Relaxed structures from a DFT study of these cases:
- an O vacancy with added 2 H near the interface of amorphous SiO2 on amorphous InGaZnO4 (model 2)
- an O vacancy near the interface of amorphous SiO2 on amorphous InGaZnO4 (model 2)

They can include metastable forms and reference structures, such as a clean host or a free molecule. Learned potentials proposed many of the starting structures, and made any amorphous part.

A periodic cell (Ga20H2In20O149Si35Zn20, charge +1, net moment 1 μB), relaxed in r2SCAN:
246
Lattice="11 0 0 0 11 0 0 0 26.7144" pbc="T T T"
O 6.925 1.502 0.12
O 4.684 3.124 0.08
In 8.367 5.853 0.125
In 10.913 8.977 0.064
Zn 8.95 1.179 0.223
O 3.353 9.053 0.175
O 7.158 4.02 0.591
Zn 10.613 3.569 0.666
O 6.681 6.99 0.752
Zn 5.799 0.261 0.963
O 6.636 9.534 0.989
O 9.655 10.538 0.985
Ga 2.434 10.536 1.114
Zn 2.563 7.552 1.25
O 9.618 7.773 1.278
O 3.917 6.295 1.737
O 4.136 0.073 1.787
O 9.45 2.399 1.813
Zn 2.254 2.579 1.752
O 1.308 9.199 1.828
O 0.932 4.106 2.05
O 9.038 5.321 2.126
O 1.544 0.863 2.212
In 8.395 9.239 2.249
Zn 10.501 0.749 2.432
Zn 10.653 6.558 2.353
In 7.832 3.458 2.607
In 5.694 6.69 2.597
O 1.432 6.857 2.942
O 3.407 3.323 3.043
In 2.795 5.275 3.208
O 6.544 2.012 3.386
Ga 4.505 10.278 3.44
O 7.438 7.659 3.478
Ga 1.544 8.61 3.65
O 8.89 10.836 3.557
O 6.709 5.09 3.661
O 3.446 8.8 3.731
In 0.013 3.638 3.837
O 6.304 10.191 3.781
Ga 8.454 5.994 3.863
Zn 4.756 2.416 4.025
Zn 1.871 0.884 4.304
O 0.085 1.655 4.283
Ga 7.284 0.671 4.448
O 9.09 4.064 4.436
O 4.399 6.278 4.43
O 10.036 6.735 4.438
O 3.822 0.632 4.507
O 0.809 10.033 4.641
Zn 10.054 0.068 5.138
O 1.495 4.673 5.106
Zn 6.848 8.683 5.136
Ga 5.689 5.16 5.344
Ga 3.663 7.733 5.454
O 1.736 7.803 5.547
O 4.537 3.65 5.622
O 8.629 1.312 5.672
O 4.995 9.012 5.975
Ga 2.725 3.64 6.137
In 0.202 6.336 6.148
O 6.614 6.737 6.142
O 8.288 9.565 6.113
O 6.192 0.963 6.216
O 2.287 1.827 6.243
In 9.013 3.279 6.442
O 7.009 4.227 6.412
In 4.301 0.047 6.501
Ga 1.042 9.48 6.484
O 10.928 10.991 6.926
O 3.93 6.675 7.018
O 9.51 5.327 7.13
Zn 6.11 2.695 7.246
Zn 7.857 0.364 7.32
Ga 7.7 5.8 7.339
O 2.647 9.907 7.257
Ga 0.853 1.498 7.416
O 10.844 3.027 7.463
Zn 5.52 7.735 7.501
O 10.833 8.322 7.458
Ga 9.009 8.819 7.602
O 2.77 4.105 7.91
O 7.995 2.256 8.12
O 1.046 6.089 8.186
Ga 2.95 5.957 8.369
O 8.154 7.397 8.393
O 4.414 0.618 8.555
Zn 0.073 4.47 8.76
O 8.349 10.119 8.798
Zn 3.338 2.493 8.857
O 5.38 3.052 8.989
O 5.39 8.743 9.049
O 1.665 1.432 9.07
O 7.194 5.199 9.075
Ga 0.65 7.806 9.234
In 3.508 9.708 9.163
O 2.565 7.731 9.534
Ga 8.599 2.669 9.809
O 4.178 5.752 9.789
Ga 8.718 6.132 9.824
Ga 5.649 4.631 9.928
O 0.507 9.57 10.024
Zn 9.815 10.537 10.041
O 9.964 1.477 10.139
O 9.489 4.346 10.167
O 10.318 7.051 10.229
In 7.005 8.88 10.32
In 5.267 1.295 10.424
Ga 0.69 1.968 10.519
O 3.698 2.635 10.826
O 1.044 3.804 10.785
O 3.498 10.602 11.04
O 7.34 2.104 11.069
Ga 3.723 7.071 11.118
O 7.894 7.07 11.196
O 6.091 10.585 11.302
O 8.722 9.686 11.52
Ga 2.735 3.911 11.643
In 1.574 10.11 11.735
O 5.9 4.712 11.755
O 5.336 7.845 11.843
Zn 10.574 4.618 11.942
O 0.93 1.1 12.101
O 3.008 5.674 12.219
In 9.677 7.91 12.259
O 2.735 8.263 12.255
In 7.627 0.34 12.45
Zn 6.934 3.347 12.638
In 4.411 9.627 12.745
O 10.822 6.268 12.825
In 6.721 6.371 12.788
Zn 1.5 7.026 13.162
O 0.33 9.047 13.283
O 2.608 3.409 13.409
O 6.235 1.796 13.472
O 8.114 4.662 13.494
O 10.363 3.373 13.59
O 2.46 10.49 13.781
O 8.98 0.625 13.871
In 1.017 2.059 13.932
O 8.221 7.519 13.855
In 3.514 5.062 14.249
O 5.65 10.441 14.161
O 5.322 6.221 14.403
Si 1.162 9.839 14.473
Si 9.191 4.013 14.552
Si 5.662 0.953 14.745
O 0.2 0.06 14.994
O 2.218 6.493 15.046
O 4.209 1.525 15.182
Si 9.556 10.924 15.171
O 8.322 2.971 15.443
Si 8.23 8.043 15.389
O 9.079 9.407 15.389
O 4.065 8.242 15.578
O 9.886 4.955 15.684
Si 5.345 7.252 15.695
O 1.469 8.894 15.733
O 1.747 2.464 15.765
O 6.655 8.155 15.791
O 6.628 1.093 16.049
Si 2.564 7.755 16.027
Si 3.282 2.421 16.136
O 3.992 3.995 16.124
O 9.216 0.738 16.516
Si 8.006 1.807 16.519
O 8.866 7.127 16.544
O 5.141 6.252 16.949
Si 9.498 5.734 17.051
Si 4.735 4.764 17.419
O 2.599 7.493 17.6
O 3.41 2 17.677
O 6.028 3.957 17.856
O 7.965 2.355 18.033
O 8.435 4.953 17.994
O 10.782 6.039 17.986
O 1.084 0.732 18.315
Si 7.475 3.791 18.572
O 3.707 4.828 18.636
Si 2.28 1.75 18.798
O 10.425 9.592 18.85
Si 2.62 7.883 19.17
O 1.577 3.11 19.296
H 7.988 8.988 19.367
O 2.98 9.432 19.423
Si 0.125 10.964 19.374
Si 10.95 6.416 19.565
O 1.211 7.4 19.769
Si 9.351 8.87 19.892
O 9.941 0.919 19.972
O 3.132 1.036 19.98
O 3.745 7.059 19.968
Si 3.863 5.467 20.13
O 9.679 7.286 20.073
O 7.376 3.807 20.187
O 0.162 5.043 20.41
Si 2.695 10.582 20.538
Si 1.351 3.963 20.653
O 5.323 5.264 20.715
O 1.08 10.618 20.673
O 2.712 4.775 21.02
O 9.515 9.722 21.288
Si 9.396 0.358 21.402
Si 6.495 4.425 21.412
O 7.829 0.627 21.704
O 1.056 2.907 21.831
O 3.462 10.35 21.916
O 5.746 3.276 22.292
O 7.354 5.411 22.328
O 10.234 1.098 22.569
O 5.905 10.213 22.915
Si 7.249 0.098 23.131
Si 0.288 2.207 23.06
Si 4.385 10.709 23.177
O 8.221 7.766 23.303
O 4.515 1.291 23.521
O 9.682 5.711 23.483
Si 8.124 6.153 23.544
Si 5.123 2.785 23.686
O 10.583 3.368 23.919
O 8.383 10.287 23.943
H 7.004 1.25 23.968
O 1.301 1.454 24.095
O 3.826 3.58 24.302
O 1.095 5.549 24.383
Si 8.825 8.799 24.4
O 3.711 9.946 24.428
Si 10.613 4.882 24.468
O 6.289 3.054 24.81
O 10.365 8.75 24.82
O 3.095 7.332 24.856
O 7.51 5.803 24.974
Si 3.852 8.669 25.403
Si 2.014 6.283 25.489
O 5.443 8.381 25.508
Si 1.119 1.364 25.701
O 8.039 8.479 25.813
Si 3.413 3.592 25.862
O 10.117 4.881 26.04
O 10.699 1.904 26.244
O 2.812 5.033 26.224
O 2.274 2.456 26.335
O 1.441 10.89 26.276
Si 6.29 2.984 26.424
O 1.182 7.085 26.624
Si 6.632 8.347 26.569

A periodic cell (Ga20H2In20O149Si35Zn20, charge +2), relaxed in r2SCAN:
246
Lattice="11 0 0 0 11 0 0 0 26.7144" pbc="T T T"
In 0.068 8.953 0.136
O 3.416 9.13 0.093
Zn 9.239 1.162 0.235
Zn 10.506 3.675 0.734
O 6.646 6.819 0.67
O 9.815 10.497 0.978
Ga 2.566 10.642 1.108
O 6.734 9.366 1.175
Zn 2.727 7.638 1.263
O 9.863 7.742 1.398
Zn 6.147 0.226 1.57
O 4.028 6.334 1.731
O 4.253 0.042 1.844
O 9.444 2.336 1.796
Zn 2.164 2.708 1.791
O 1.468 9.262 1.795
O 8.782 5.123 1.934
O 0.808 4.271 2.106
O 1.6 0.942 2.18
Zn 10.855 6.348 2.238
In 8.603 9.148 2.307
Zn 10.561 0.741 2.511
In 5.781 6.696 2.637
In 7.893 3.297 2.777
O 3.535 3.443 2.829
O 1.575 6.904 2.895
O 6.499 1.787 3.147
In 2.918 5.353 3.269
O 7.551 7.577 3.493
Ga 4.478 10.254 3.522
O 8.896 10.81 3.53
Ga 1.577 8.622 3.638
O 6.704 5.004 3.655
Ga 8.507 5.894 3.746
O 3.464 8.772 3.77
O 6.298 10.159 3.784
Zn 4.703 2.397 3.935
In 0.083 3.726 3.997
O 10.207 6.412 4.248
Zn 1.869 0.87 4.325
O 0.125 1.71 4.266
O 9.072 4 4.408
Ga 7.286 0.6 4.51
O 3.818 0.663 4.514
O 4.468 6.325 4.452
O 0.851 10.048 4.606
O 1.612 4.701 5.119
Zn 10.037 0.129 5.164
Zn 6.857 8.638 5.16
Ga 5.709 5.148 5.352
O 4.528 3.647 5.506
O 1.723 7.802 5.544
Ga 3.668 7.76 5.497
O 8.582 1.39 5.619
O 5.006 9.038 5.989
O 6.609 6.749 6.14
O 8.296 9.579 6.082
O 6.16 0.971 6.21
Ga 2.781 3.635 6.182
In 0.217 6.356 6.163
O 2.317 1.831 6.28
O 6.988 4.225 6.435
In 4.278 0.088 6.534
In 9.002 3.276 6.479
Ga 1.039 9.506 6.469
O 10.946 0.008 6.926
O 9.495 5.355 7.017
O 3.933 6.685 7.028
O 2.655 9.891 7.249
Zn 7.858 0.406 7.317
Zn 6.147 2.677 7.31
Ga 7.704 5.818 7.33
Ga 0.855 1.513 7.431
O 10.887 3.079 7.422
O 10.824 8.328 7.427
Zn 5.525 7.748 7.524
Ga 9.003 8.848 7.594
O 2.809 4.133 7.934
O 8.034 2.268 8.145
O 1.037 6.093 8.197
Ga 2.95 5.992 8.391
O 8.165 7.409 8.366
O 4.404 0.631 8.583
Zn 0.136 4.448 8.813
O 8.343 10.141 8.784
Zn 3.329 2.505 8.889
O 5.386 3.062 9.024
O 1.649 1.446 9.088
O 7.197 5.222 9.069
O 5.382 8.755 9.07
Ga 0.637 7.83 9.231
In 3.498 9.726 9.177
O 2.55 7.745 9.528
Ga 8.59 2.702 9.837
O 4.194 5.795 9.795
Ga 8.704 6.17 9.825
Ga 5.65 4.651 9.929
O 0.498 9.596 10.009
Zn 9.805 10.566 10.032
O 9.953 1.503 10.159
O 9.488 4.381 10.156
O 10.3 7.092 10.228
In 6.985 8.932 10.345
In 5.248 1.333 10.456
Ga 0.682 1.974 10.539
O 1.024 3.822 10.781
O 3.66 2.632 10.858
O 7.337 2.149 11.103
Ga 3.717 7.092 11.131
O 3.479 10.611 11.057
O 7.866 7.11 11.188
O 6.075 10.628 11.341
O 8.707 9.736 11.524
Ga 2.716 3.917 11.657
In 1.554 10.12 11.737
O 5.887 4.742 11.76
Zn 10.547 4.652 11.934
O 5.312 7.881 11.879
O 0.91 1.111 12.121
O 2.988 5.684 12.214
In 9.645 7.947 12.255
O 2.704 8.272 12.251
In 7.628 0.4 12.458
Zn 6.911 3.387 12.671
O 10.77 6.297 12.826
In 6.689 6.407 12.789
In 4.383 9.662 12.774
Zn 1.465 7.027 13.115
O 0.291 9.077 13.276
O 2.562 3.426 13.427
O 6.197 1.835 13.499
O 8.088 4.727 13.507
O 10.346 3.45 13.611
O 8.164 7.583 13.842
O 2.441 10.482 13.799
O 8.993 0.751 13.858
In 0.96 2.091 13.935
In 3.48 5.07 14.246
O 5.596 10.481 14.215
O 5.284 6.216 14.427
Si 1.127 9.849 14.473
Si 9.175 4.099 14.564
Si 5.63 0.997 14.778
O 0.175 0.074 15.001
O 2.154 6.49 15
Si 9.53 0.005 15.153
O 4.187 1.575 15.254
O 8.953 9.523 15.339
Si 8.159 8.131 15.363
O 8.304 3.056 15.455
O 4.001 8.228 15.606
O 9.855 5.053 15.705
Si 5.293 7.252 15.712
O 1.408 8.892 15.736
O 1.67 2.453 15.783
O 6.591 8.17 15.801
Si 2.49 7.732 15.994
O 6.624 1.152 16.068
Si 3.199 2.437 16.174
O 3.863 4.032 16.181
O 9.218 0.817 16.51
Si 8.002 1.876 16.512
O 8.867 7.27 16.52
Si 9.416 5.855 17.039
O 5.101 6.262 16.982
Si 4.673 4.777 17.435
O 2.481 7.384 17.56
O 3.274 2.006 17.724
O 5.953 3.908 17.801
O 8.27 5.094 17.896
O 7.992 2.442 18.033
O 10.607 6.148 18.097
O 0.868 0.856 18.443
Si 7.415 3.871 18.489
O 3.741 4.843 18.731
Si 2.144 1.817 18.848
Si 2.517 7.901 19.084
O 10.096 9.781 19.054
O 2.826 9.481 19.206
O 1.527 3.223 19.339
Si 10.951 0.079 19.523
Si 10.837 6.544 19.653
O 1.117 7.513 19.766
H 7.752 9.007 19.763
O 3.658 7.148 19.938
O 2.974 1.037 20.02
O 7.326 3.968 20.107
Si 3.829 5.569 20.178
Si 9.16 8.99 20.16
O 9.883 1.084 20.274
O 9.624 7.433 20.291
Si 2.578 10.523 20.423
O 0.103 5.167 20.489
Si 1.299 4.086 20.686
O 0.979 10.555 20.705
O 5.264 5.424 20.869
O 2.667 4.884 21.068
Si 6.552 4.618 21.362
O 9.306 9.894 21.563
Si 9.416 0.516 21.713
O 3.454 10.063 21.701
O 1.006 3.006 21.847
O 7.93 1.008 22.246
O 7.518 5.617 22.173
O 5.945 3.378 22.275
O 4.189 1.305 22.841
O 10.382 1.107 22.854
O 5.885 10.457 22.89
Si 4.253 10.669 22.937
Si 0.349 2.372 23.163
Si 5.035 2.582 23.294
Si 7.025 0.43 23.405
O 8.209 8.011 23.383
Si 8.167 6.337 23.479
O 9.756 5.996 23.598
O 10.527 3.543 23.904
O 1.48 1.765 24.156
O 4.098 3.474 24.22
O 6.315 1.777 24.294
O 3.76 9.992 24.302
O 1.224 5.544 24.43
Si 10.674 5.037 24.509
O 7.934 10.569 24.543
Si 8.801 8.883 24.601
O 7.381 5.875 24.778
O 3.264 7.383 24.788
O 10.323 9.153 24.876
Si 3.96 8.753 25.353
Si 2.246 6.286 25.458
O 5.574 8.549 25.522
H 7.63 10.859 25.47
Si 1.315 1.523 25.751
Si 3.703 3.558 25.798
Si 6.555 2.369 26.035
O 8.12 8.403 25.97
O 10.153 5.034 26.062
O 3.199 5.055 26.063
O 1.638 0.033 26.235
O 10.893 2.065 26.285
O 7.666 3.433 26.328
O 2.513 2.565 26.38
O 5.075 2.899 26.454
O 7.078 0.943 26.635
In 8.146 5.507 26.636
O 1.391 7.066 26.593
Si 6.661 8.281 26.678

A periodic cell (Ga20H2In20O149Si35Zn20, charge +2), relaxed in r2SCAN:
246
Lattice="11 0 0 0 11 0 0 0 26.7144" pbc="T T T"
O 6.94 1.513 0.126
O 4.69 3.13 0.085
In 8.363 5.851 0.115
In 10.931 8.986 0.059
Zn 8.96 1.192 0.217
O 3.373 9.037 0.19
O 7.162 4.029 0.591
Zn 10.623 3.576 0.658
O 6.684 6.993 0.757
Zn 5.812 0.27 0.96
O 6.654 9.543 0.984
O 9.678 10.557 1.003
Ga 2.457 10.533 1.111
Zn 2.562 7.561 1.262
O 9.633 7.802 1.29
Zn 2.251 2.566 1.741
O 3.909 6.293 1.733
O 4.151 0.073 1.791
O 9.463 2.41 1.822
O 1.329 9.198 1.832
O 0.945 4.099 2.05
O 9.049 5.337 2.119
O 1.552 0.848 2.226
In 8.39 9.239 2.259
Zn 10.653 6.575 2.356
Zn 10.485 0.743 2.459
In 7.83 3.461 2.601
In 5.693 6.685 2.595
O 1.442 6.865 2.928
O 3.408 3.305 3.031
In 2.789 5.258 3.199
O 6.544 2.013 3.382
Ga 4.521 10.274 3.443
O 7.437 7.656 3.479
O 8.911 10.835 3.547
O 6.711 5.09 3.654
Ga 1.563 8.616 3.663
O 3.467 8.788 3.721
In 0.003 3.63 3.827
O 6.322 10.197 3.791
Ga 8.458 5.995 3.859
Zn 4.754 2.401 4.022
Zn 1.873 0.881 4.328
O 0.079 1.635 4.252
O 9.088 4.071 4.429
O 4.397 6.262 4.421
O 10.046 6.74 4.429
O 3.824 0.62 4.514
Ga 7.29 0.688 4.458
O 0.833 10.036 4.651
O 1.492 4.673 5.086
Zn 6.861 8.679 5.138
Zn 10.033 0.033 5.17
Ga 5.69 5.154 5.338
Ga 3.673 7.717 5.449
O 1.746 7.795 5.542
O 4.532 3.642 5.611
O 8.626 1.322 5.671
O 5.005 8.997 5.969
Ga 2.721 3.643 6.121
In 0.201 6.337 6.148
O 6.618 6.739 6.135
O 8.325 9.562 6.091
O 6.185 0.96 6.223
O 2.249 1.837 6.205
In 9.002 3.278 6.438
O 7.001 4.229 6.411
In 4.323 0.021 6.508
Ga 1.056 9.479 6.49
O 10.939 10.986 6.938
O 3.937 6.659 7.014
O 9.507 5.328 7.117
Zn 6.107 2.693 7.242
Zn 7.865 0.383 7.322
Ga 7.702 5.804 7.335
O 2.662 9.902 7.26
Ga 0.841 1.507 7.412
O 10.833 3.033 7.459
Zn 5.521 7.724 7.502
O 10.845 8.319 7.458
Ga 9.021 8.823 7.602
O 2.766 4.096 7.897
O 7.978 2.269 8.129
O 1.045 6.082 8.186
Ga 2.947 5.953 8.365
O 8.165 7.4 8.391
O 4.409 0.628 8.562
Zn 0.067 4.468 8.765
O 8.351 10.126 8.783
Zn 3.353 2.496 8.852
O 5.36 3.064 8.979
O 5.394 8.755 9.033
O 1.678 1.452 9.056
O 7.184 5.211 9.069
Ga 0.653 7.808 9.238
In 3.507 9.708 9.172
O 2.564 7.731 9.528
Ga 8.592 2.668 9.816
O 4.163 5.745 9.791
Ga 8.711 6.133 9.828
Ga 5.646 4.641 9.928
O 0.5 9.572 10.025
Zn 9.807 10.545 10.042
O 9.972 1.483 10.115
O 9.479 4.348 10.169
O 10.318 7.052 10.233
In 6.996 8.88 10.322
In 5.267 1.292 10.438
Ga 0.695 1.97 10.513
O 3.697 2.642 10.819
O 1.042 3.808 10.776
O 3.493 10.603 11.046
O 7.33 2.098 11.068
Ga 3.719 7.066 11.122
O 7.891 7.075 11.196
O 6.083 10.579 11.301
O 8.714 9.695 11.513
Ga 2.729 3.92 11.641
O 5.902 4.713 11.749
In 1.568 10.111 11.738
O 5.332 7.845 11.837
Zn 10.559 4.591 11.944
O 0.928 1.102 12.092
O 3.003 5.676 12.227
O 2.729 8.262 12.248
In 9.665 7.928 12.261
In 7.598 0.329 12.476
Zn 6.935 3.348 12.639
O 10.84 6.274 12.767
In 6.72 6.37 12.791
In 4.404 9.622 12.758
Zn 1.506 7.035 13.181
O 0.332 9.029 13.287
O 2.61 3.401 13.4
O 6.214 1.807 13.469
O 8.124 4.664 13.476
O 10.369 3.383 13.59
O 2.456 10.482 13.776
O 8.988 0.64 13.853
In 1.015 2.054 13.931
O 8.233 7.509 13.853
O 5.667 10.45 14.146
In 3.509 5.051 14.26
O 5.316 6.214 14.395
Si 1.16 9.836 14.477
Si 9.189 4.019 14.552
Si 5.655 0.96 14.748
O 0.197 0.061 14.98
O 2.211 6.497 15.041
O 4.196 1.51 15.187
Si 9.552 10.935 15.16
O 8.318 2.976 15.433
Si 8.231 8.047 15.386
O 9.066 9.42 15.361
O 4.063 8.238 15.565
O 9.877 4.974 15.673
Si 5.343 7.245 15.691
O 1.467 8.895 15.737
O 1.743 2.473 15.758
O 6.653 8.148 15.774
O 6.627 1.103 16.044
Si 2.565 7.756 16.032
Si 3.276 2.414 16.143
O 3.99 3.986 16.124
O 9.215 0.746 16.504
Si 8.006 1.815 16.517
O 8.879 7.147 16.544
O 5.137 6.245 16.941
Si 9.493 5.744 17.051
Si 4.73 4.76 17.423
O 2.607 7.497 17.603
O 3.397 1.993 17.681
O 6.018 3.948 17.86
O 7.973 2.365 18.028
O 8.414 4.967 17.976
O 10.775 6.033 17.99
O 1.074 0.728 18.321
Si 7.471 3.796 18.568
O 3.696 4.83 18.633
Si 2.269 1.745 18.806
O 10.413 9.591 18.858
Si 2.618 7.883 19.177
O 1.567 3.107 19.298
H 7.977 8.984 19.382
O 2.978 9.43 19.436
Si 0.116 10.961 19.382
Si 10.944 6.414 19.57
O 1.206 7.398 19.766
Si 9.342 8.867 19.902
O 9.934 0.918 19.983
O 3.123 1.035 19.989
O 3.74 7.055 19.974
Si 3.854 5.463 20.13
O 9.674 7.283 20.081
O 7.382 3.81 20.183
O 0.155 5.041 20.416
Si 2.687 10.581 20.548
Si 1.344 3.96 20.654
O 5.316 5.252 20.709
O 1.072 10.615 20.681
O 2.706 4.769 21.022
O 9.508 9.718 21.3
Si 9.391 0.355 21.411
Si 6.491 4.421 21.404
O 7.825 0.624 21.719
O 1.049 2.904 21.835
O 3.447 10.355 21.933
O 5.753 3.271 22.293
O 7.346 5.416 22.319
O 10.227 1.094 22.583
O 5.896 10.212 22.926
Si 7.24 0.097 23.141
Si 0.289 2.199 23.063
Si 4.377 10.713 23.187
O 8.232 7.765 23.306
O 4.512 1.294 23.538
O 9.675 5.694 23.48
Si 8.122 6.151 23.527
Si 5.126 2.787 23.686
O 10.599 3.361 23.939
H 6.997 1.248 23.98
O 8.365 10.285 23.969
O 1.305 1.443 24.098
O 3.832 3.587 24.306
O 1.09 5.564 24.385
Si 8.83 8.801 24.404
O 3.71 9.948 24.447
Si 10.617 4.88 24.466
O 6.294 3.062 24.811
O 10.373 8.768 24.82
O 3.108 7.325 24.87
O 7.499 5.806 24.962
Si 3.865 8.664 25.405
Si 2.015 6.283 25.494
O 5.458 8.387 25.508
Si 1.129 1.358 25.701
O 8.059 8.45 25.822
Si 3.418 3.591 25.863
O 10.114 4.887 26.04
O 2.798 5.024 26.232
O 10.714 1.902 26.257
O 2.287 2.443 26.341
O 1.448 10.884 26.286
Si 6.294 2.99 26.422
O 1.188 7.093 26.631
Si 6.644 8.349 26.57

A periodic cell (Ga20H2In20O149Si35Zn20, charge +3, net moment 1 μB), relaxed in r2SCAN:
246
Lattice="11 0 0 0 11 0 0 0 26.7144" pbc="T T T"
O 6.951 1.524 0.129
O 4.7 3.135 0.091
In 8.38 5.875 0.126
In 10.95 8.983 0.054
Zn 8.965 1.191 0.209
O 3.382 9.027 0.187
Zn 10.629 3.576 0.647
O 7.176 4.041 0.584
O 6.685 6.993 0.762
Zn 5.816 0.272 0.939
O 6.677 9.553 0.968
O 9.697 10.561 1.014
Ga 2.468 10.523 1.101
Zn 2.575 7.548 1.257
O 9.638 7.803 1.289
Zn 2.258 2.568 1.732
O 3.919 6.281 1.743
O 4.162 0.064 1.782
O 9.471 2.409 1.82
O 1.339 9.192 1.832
O 0.952 4.097 2.039
O 9.063 5.339 2.126
O 1.569 0.844 2.217
In 8.395 9.239 2.262
Zn 10.503 0.75 2.447
Zn 10.665 6.577 2.356
In 7.838 3.464 2.594
In 5.703 6.679 2.602
O 1.449 6.86 2.936
O 3.378 3.286 3.073
In 2.797 5.256 3.205
O 6.556 2.018 3.386
Ga 4.531 10.268 3.433
O 7.449 7.655 3.486
O 8.908 10.838 3.555
O 6.726 5.09 3.666
Ga 1.566 8.614 3.657
O 3.469 8.788 3.732
In 0.01 3.63 3.814
O 6.332 10.185 3.787
Ga 8.471 5.993 3.865
Zn 4.766 2.4 4.022
O 0.079 1.627 4.224
Zn 1.887 0.879 4.316
Ga 7.293 0.681 4.45
O 9.098 4.06 4.43
O 4.416 6.259 4.433
O 10.053 6.739 4.442
O 3.841 0.617 4.507
O 0.829 10.028 4.65
O 1.492 4.67 5.092
Zn 6.874 8.674 5.148
Zn 10.052 0.026 5.153
Ga 5.71 5.156 5.354
Ga 3.678 7.717 5.446
O 4.552 3.635 5.626
O 1.748 7.793 5.551
O 8.643 1.298 5.679
O 5.014 8.991 5.975
Ga 2.729 3.632 6.108
O 8.33 9.548 6.118
O 6.204 0.956 6.206
O 2.247 1.828 6.196
In 0.214 6.327 6.152
O 6.642 6.744 6.176
In 9.01 3.268 6.432
O 7.021 4.234 6.425
In 4.334 0.016 6.491
Ga 1.068 9.467 6.49
O 10.933 10.966 6.93
O 3.93 6.655 7.014
O 9.536 5.303 7.124
Zn 6.097 2.694 7.225
Zn 7.856 0.358 7.319
O 2.668 9.913 7.257
Ga 0.848 1.482 7.405
Ga 7.737 5.803 7.357
O 10.827 2.998 7.472
Zn 5.51 7.715 7.505
O 10.874 8.319 7.504
Ga 9.052 8.83 7.619
O 2.748 4.089 7.886
O 7.967 2.254 8.117
O 1.042 6.087 8.227
Ga 2.944 5.935 8.356
O 8.29 7.37 8.441
O 4.431 0.632 8.539
Zn 0.084 4.443 8.745
Zn 3.341 2.489 8.832
O 8.339 10.114 8.802
O 5.373 3.069 8.972
O 5.399 8.735 9.043
O 1.681 1.405 9.051
O 7.174 5.244 9.088
In 3.53 9.727 9.161
Ga 0.681 7.806 9.267
O 2.579 7.763 9.533
Ga 8.57 2.656 9.804
O 4.145 5.739 9.791
Ga 5.635 4.641 9.92
Ga 8.706 6.117 9.882
O 9.965 1.498 10.116
O 0.439 9.541 10.084
Zn 9.783 10.573 10.057
O 9.456 4.341 10.173
In 6.991 8.907 10.326
In 5.256 1.315 10.421
O 10.386 7.009 10.37
Ga 0.703 1.956 10.49
O 1.028 3.799 10.748
O 3.69 2.673 10.797
O 3.49 10.638 11.03
O 7.313 2.11 11.068
Ga 3.733 7.084 11.105
O 7.916 7.113 11.223
O 6.063 10.598 11.297
O 8.678 9.748 11.539
Ga 2.718 3.948 11.616
O 5.895 4.737 11.741
In 1.579 10.126 11.729
O 5.347 7.856 11.834
Zn 10.504 4.46 11.92
O 0.907 1.102 12.083
O 2.977 5.708 12.217
O 2.754 8.298 12.225
In 9.614 8.035 12.313
In 7.548 0.363 12.505
O 10.875 6.28 12.528
Zn 6.917 3.368 12.629
In 4.417 9.649 12.735
In 6.714 6.378 12.794
Zn 1.545 7.072 13.146
O 0.344 8.955 13.31
O 2.586 3.421 13.373
O 8.141 4.664 13.445
O 6.182 1.85 13.479
O 10.386 3.415 13.607
O 8.976 0.683 13.844
O 2.426 10.487 13.763
In 1.03 2.043 13.921
O 8.273 7.458 13.882
O 5.673 10.482 14.132
In 3.49 5.05 14.259
O 5.302 6.204 14.385
Si 1.147 9.83 14.485
Si 9.18 4.035 14.557
Si 5.636 0.988 14.755
O 0.171 0.054 14.95
O 2.169 6.518 15.001
Si 9.527 10.956 15.144
O 4.168 1.51 15.19
O 9.029 9.439 15.308
O 8.323 2.993 15.441
Si 8.223 8.054 15.401
O 9.847 5.037 15.648
O 4.046 8.223 15.551
O 1.724 2.482 15.749
Si 5.327 7.236 15.682
O 6.637 8.143 15.74
O 1.464 8.913 15.755
O 6.613 1.131 16.044
Si 2.546 7.755 16.028
O 3.967 3.993 16.12
Si 3.253 2.42 16.151
O 9.199 0.748 16.498
Si 7.998 1.828 16.522
O 8.877 7.196 16.582
O 5.132 6.24 16.934
Si 9.476 5.771 17.058
Si 4.718 4.757 17.424
O 2.595 7.474 17.592
O 3.376 1.999 17.684
O 6.007 3.938 17.847
O 7.976 2.375 18.031
O 8.387 4.98 17.954
O 10.763 6.029 17.994
O 1.06 0.727 18.327
Si 7.459 3.804 18.562
O 3.688 4.827 18.634
Si 2.254 1.744 18.815
O 10.396 9.592 18.866
Si 2.609 7.879 19.169
O 1.554 3.107 19.305
H 7.962 8.984 19.401
O 2.97 9.427 19.417
Si 0.109 10.956 19.393
Si 10.935 6.414 19.576
O 1.197 7.398 19.759
Si 9.329 8.866 19.914
O 9.932 0.915 20.002
O 3.115 1.03 19.988
O 3.733 7.054 19.964
Si 3.843 5.463 20.132
O 9.664 7.281 20.086
O 7.373 3.82 20.175
O 0.144 5.043 20.421
Si 2.687 10.571 20.542
Si 1.333 3.962 20.66
O 5.304 5.252 20.713
O 1.072 10.602 20.684
O 2.695 4.773 21.024
O 9.502 9.712 21.315
Si 9.392 0.35 21.43
Si 6.48 4.417 21.398
O 7.829 0.625 21.747
O 1.04 2.908 21.843
O 3.459 10.343 21.921
O 5.753 3.265 22.29
O 7.34 5.41 22.314
O 10.236 1.08 22.603
O 5.9 10.2 22.937
Si 0.292 2.194 23.071
Si 7.239 0.09 23.163
Si 4.38 10.704 23.181
O 8.235 7.762 23.304
O 4.518 1.286 23.535
O 9.672 5.68 23.475
Si 8.127 6.149 23.503
Si 5.128 2.78 23.683
H 6.99 1.233 24.011
O 10.597 3.351 23.953
O 8.361 10.276 24
O 1.317 1.446 24.102
O 3.835 3.578 24.307
O 1.087 5.562 24.387
Si 8.839 8.791 24.41
O 3.707 9.941 24.441
Si 10.618 4.873 24.466
O 6.299 3.071 24.807
O 10.381 8.754 24.822
O 3.115 7.315 24.871
O 7.497 5.817 24.953
Si 3.87 8.658 25.397
Si 2.02 6.276 25.492
O 5.466 8.387 25.504
Si 1.139 1.35 25.702
O 8.07 8.403 25.823
Si 3.425 3.586 25.864
O 10.105 4.892 26.039
O 2.797 5.015 26.233
O 10.726 1.895 26.266
O 2.301 2.431 26.349
O 1.45 10.871 26.283
Si 6.304 3 26.42
O 1.193 7.086 26.634
Si 6.648 8.346 26.569
